Relaxed structures from a DFT study of a free-standing (100) film of 8 cation layers cut from rock salt (Fm-3m) MgO; 2×2 cell, with 4 HF taken up on each face per 35 Å² cell

They can include metastable forms, forms that only their symmetry keeps from distorting, and reference structures, such as a clean host or a free molecule. Many lattices were held, and may come from another functional. Learned potentials proposed many of the starting structures, and made any amorphous part.

A film (8 F, 8 H, 32 Mg and 32 O atoms), relaxed in r2SCAN+rVV10:
80
Lattice="5.9211 0 0 0 5.9211 0 0 0 34.1" pbc="T T F"
H 5.028 1.246 7.043
H 1.36 5.193 7.021
F 0.932 1.048 7.147
H 4.419 2.695 7.307
H 0.255 4.177 7.289
O 1.233 4.311 7.421
O 4.27 1.705 7.464
F 4.628 4.188 7.459
Mg 2.263 1.526 8.315
O 3.004 0.024 9.425
Mg 4.334 4.44 9.352
Mg 1.596 4.451 9.417
Mg 4.507 1.478 9.535
O 2.987 2.952 9.48
F 5.877 3.014 9.573
F 5.84 5.831 9.562
Mg 2.927 0.038 11.524
O 4.48 1.477 11.548
Mg 2.925 2.926 11.533
O 1.468 4.447 11.513
O 4.451 4.441 11.531
Mg 0.033 0.009 11.637
Mg 0.036 2.95 11.636
O 1.461 1.477 11.677
Mg 1.49 1.479 13.691
Mg 4.438 1.48 13.677
O 2.969 2.966 13.666
O 5.918 2.973 13.688
Mg 1.495 4.442 13.68
Mg 4.431 4.441 13.657
O 2.969 5.915 13.667
O 5.917 5.909 13.69
O 1.484 1.481 15.77
O 4.443 1.48 15.77
Mg 0 2.964 15.772
Mg 2.967 2.963 15.772
O 1.486 4.44 15.771
O 4.441 4.441 15.775
Mg 0 5.917 15.772
Mg 2.966 5.918 15.771
O 0.006 0 17.867
Mg 1.487 1.478 17.862
Mg 4.441 1.476 17.866
O 0.005 2.96 17.865
O 2.964 2.961 17.867
Mg 1.487 4.443 17.866
Mg 4.442 4.445 17.864
O 2.962 5.921 17.863
O 4.438 1.47 19.949
Mg 0.013 2.96 19.942
Mg 0.018 0 19.966
O 1.494 1.477 19.961
Mg 2.96 2.962 19.957
O 1.491 4.443 19.97
O 4.44 4.45 19.951
Mg 2.952 5.918 19.977
Mg 4.458 1.515 22.01
O 5.914 2.949 21.962
Mg 4.468 4.398 21.993
O 0.004 0.021 22.109
O 2.956 0.006 22.094
Mg 1.477 1.546 22.065
O 2.996 2.95 22.122
Mg 1.466 4.37 22.137
F 4.414 4.558 23.999
Mg 0.062 0.046 24.13
F 4.361 1.292 24.055
O 1.571 1.407 24.247
O 1.514 4.459 24.183
Mg 2.905 5.851 24.176
Mg 3.11 2.998 24.557
H 1.459 1.682 25.182
Mg 0.406 3.797 25.702
F 4.675 2.962 25.91
F 5.817 5.622 26.048
O 2.011 2.971 26.346
O 3.199 5.721 26.252
H 4.166 5.745 26.422
H 2.897 4.849 26.566
H 2.327 2.441 27.079

A film (8 F, 8 H, 32 Mg and 32 O atoms), relaxed in r2SCAN+rVV10:
80
Lattice="5.9211 0 0 0 5.9211 0 0 0 34.4" pbc="T T F"
H 0.821 0.954 7.005
H 1.41 3.377 7.515
O 0.508 1.484 7.738
H 2.68 4.27 7.664
O 1.713 4.248 7.833
F 4.33 4.144 8.035
F 3.174 1.49 8.172
Mg 4.831 2.318 8.386
H 5.894 0.207 8.904
Mg 1.617 1.522 9.525
O 0.086 5.851 9.839
O 0.028 2.982 9.9
Mg 1.42 4.374 9.91
Mg 4.498 4.491 9.954
F 2.876 5.737 10.029
F 2.93 3.081 10.085
Mg 5.902 2.892 11.948
Mg 5.914 0.069 12.02
O 1.512 1.472 11.964
O 1.472 4.449 11.991
O 4.441 4.464 11.976
Mg 2.973 0.037 12.075
O 4.43 1.472 12.124
Mg 2.984 2.92 12.091
Mg 1.477 1.483 14.129
Mg 4.451 1.482 14.145
O 0.008 2.964 14.116
O 2.957 2.972 14.134
Mg 1.469 4.439 14.108
Mg 4.456 4.442 14.119
O 0.011 5.92 14.125
O 2.955 5.912 14.137
O 1.482 1.482 16.221
O 4.444 1.481 16.223
Mg 0.005 2.964 16.222
Mg 2.96 2.966 16.223
O 1.48 4.44 16.225
O 4.446 4.441 16.22
Mg 0.006 5.919 16.224
Mg 2.959 5.917 16.221
O 0.004 0.001 18.32
Mg 1.486 1.478 18.315
Mg 4.439 1.476 18.317
O 0.003 2.959 18.317
O 2.962 2.96 18.316
Mg 1.485 4.443 18.317
Mg 4.441 4.444 18.316
O 2.961 5.92 18.313
Mg 0.015 0.001 20.413
O 1.494 1.477 20.419
O 4.432 1.472 20.404
Mg 0.01 2.958 20.395
Mg 2.955 2.961 20.409
O 1.489 4.441 20.418
O 4.435 4.446 20.399
Mg 2.951 5.917 20.431
O 5.905 2.957 22.414
Mg 4.469 4.418 22.442
O 0.004 0.007 22.544
Mg 1.464 1.52 22.544
Mg 4.465 1.501 22.462
O 2.969 5.902 22.549
O 2.985 2.962 22.59
Mg 1.44 4.399 22.569
F 4.438 1.317 24.469
F 4.443 4.558 24.469
Mg 0.121 0.112 24.607
O 1.582 1.431 24.645
Mg 2.837 2.967 24.69
O 1.454 4.434 24.681
Mg 2.882 5.884 24.703
Mg 5.79 3.672 25.88
H 1.208 1.784 25.986
F 3.963 3.018 26.308
F 5.702 5.502 26.501
O 3.218 0.281 26.743
H 3.323 1.239 26.885
O 0.848 2.267 26.857
H 4.111 5.845 26.93
H 0.458 1.57 27.395

A film (8 F, 8 H, 32 Mg and 32 O atoms), relaxed in r2SCAN+rVV10:
80
Lattice="5.9211 0 0 0 5.9211 0 0 0 33.8" pbc="T T F"
H 5.821 1.939 7.004
O 5.127 2.327 7.546
H 0.231 4.804 7.519
H 1.547 5.59 7.471
O 1.189 4.698 7.658
F 1.892 1.26 7.903
F 4.377 5.442 8.096
H 5.611 2.686 8.415
Mg 3.723 1.348 8.523
O 2.962 2.933 9.722
Mg 4.429 4.316 9.713
Mg 1.511 4.361 9.699
Mg 1.362 1.6 9.796
O 0.043 3.061 9.758
F 2.838 0 9.934
F 0.157 5.917 9.934
Mg 2.998 2.919 11.833
O 4.435 4.464 11.813
Mg 5.896 0.022 11.941
O 1.469 1.483 11.859
Mg 5.877 2.943 11.858
O 1.494 4.448 11.853
Mg 2.979 0.027 11.96
O 4.44 1.462 11.989
Mg 1.477 1.495 13.989
Mg 4.44 1.489 14.007
O 0 2.973 13.983
O 2.957 2.968 13.983
Mg 1.482 4.43 13.971
Mg 4.437 4.434 13.994
O 0.006 5.911 13.999
O 2.952 5.915 14.004
O 1.478 1.484 16.083
O 4.441 1.483 16.087
Mg 0.002 2.966 16.087
Mg 2.957 2.965 16.086
O 1.48 4.44 16.088
O 4.44 4.441 16.087
Mg 0.003 5.919 16.085
Mg 2.955 5.92 16.087
O 0.002 0.002 18.182
O 2.958 0.002 18.182
Mg 1.479 1.482 18.182
Mg 4.44 1.482 18.18
O 0.001 2.962 18.183
O 2.958 2.962 18.183
Mg 1.48 4.442 18.182
Mg 4.44 4.442 18.181
Mg 0.003 0.002 20.281
Mg 2.956 0.003 20.281
O 1.479 1.482 20.285
O 4.441 1.482 20.262
Mg 0.003 2.963 20.281
Mg 2.956 2.962 20.281
O 1.48 4.443 20.285
O 4.44 4.443 20.262
Mg 4.443 1.484 22.318
Mg 4.438 4.445 22.318
O 2.986 0.006 22.392
O 5.894 0.001 22.391
Mg 1.481 1.481 22.388
O 2.987 2.961 22.391
O 5.894 2.966 22.392
Mg 1.478 4.442 22.388
F 4.486 1.508 24.349
F 4.394 4.468 24.349
O 1.482 1.476 24.393
O 1.477 4.436 24.393
Mg 0.13 0.002 24.609
Mg 0.14 2.946 24.625
Mg 2.828 2.963 24.609
Mg 2.818 5.907 24.625
F 3.196 2.844 26.419
F 5.683 5.805 26.419
O 3.177 0.213 26.554
O 5.702 3.174 26.554
H 4.139 0.067 26.746
H 4.74 3.027 26.746
H 3.011 1.149 26.796
H 5.868 4.11 26.796

A film (8 F, 8 H, 32 Mg and 32 O atoms), relaxed in r2SCAN+rVV10:
80
Lattice="5.9211 0 0 0 5.9211 0 0 0 34" pbc="T T F"
F 1.841 1.464 7.024
F 1.841 4.425 7.024
H 5.279 1.464 7.219
H 5.279 4.424 7.219
Mg 3.003 2.945 7.428
Mg 3.003 5.905 7.428
O 4.374 1.465 7.548
O 4.374 4.425 7.548
O 2.994 2.946 9.501
O 2.994 5.907 9.501
Mg 4.429 1.467 9.624
H 2.035 2.942 9.636
Mg 4.429 4.427 9.624
H 2.035 5.903 9.636
F 5.731 2.947 9.718
F 5.731 5.907 9.718
O 4.432 1.468 11.687
O 4.432 4.428 11.687
O 1.49 1.469 11.808
Mg 0.063 2.949 11.755
Mg 2.923 2.948 11.781
O 1.49 4.429 11.808
Mg 0.063 5.909 11.755
Mg 2.923 5.909 11.781
Mg 4.448 1.47 13.848
Mg 4.448 4.43 13.848
Mg 1.484 1.47 13.864
O 2.979 2.95 13.861
O 5.913 2.95 13.854
Mg 1.484 4.431 13.864
O 2.979 5.911 13.861
O 5.913 5.911 13.854
O 1.486 1.471 15.95
O 4.447 1.471 15.955
Mg 0.001 2.951 15.951
Mg 2.97 2.951 15.953
O 1.486 4.431 15.95
O 4.447 4.431 15.955
Mg 0.001 5.912 15.951
Mg 2.97 5.911 15.953
Mg 1.482 1.471 18.047
Mg 4.451 1.47 18.049
O 0.006 2.951 18.046
O 2.967 2.951 18.05
Mg 1.482 4.431 18.047
Mg 4.451 4.431 18.049
O 0.006 5.911 18.046
O 2.967 5.911 18.05
O 1.474 1.469 20.139
O 4.461 1.468 20.147
Mg 2.969 2.949 20.136
O 1.474 4.429 20.139
O 4.461 4.429 20.147
Mg 2.969 5.91 20.136
Mg 0.005 2.949 20.153
Mg 0.005 5.909 20.153
Mg 1.531 1.467 22.22
Mg 4.391 1.466 22.245
O 2.963 2.947 22.192
Mg 1.531 4.427 22.22
Mg 4.391 4.426 22.245
O 2.963 5.907 22.192
O 0.021 2.946 22.314
O 0.021 5.907 22.314
F 4.643 1.465 24.282
F 4.643 4.425 24.282
H 2.419 1.459 24.365
Mg 0.025 2.945 24.377
H 2.419 4.42 24.365
Mg 0.025 5.905 24.377
O 1.459 1.464 24.5
O 1.459 4.425 24.5
O 0.079 2.945 26.452
O 0.079 5.905 26.452
Mg 1.451 1.464 26.572
Mg 1.451 4.425 26.572
H 5.096 2.944 26.782
H 5.096 5.904 26.782
F 2.613 2.944 26.976
F 2.613 5.905 26.976
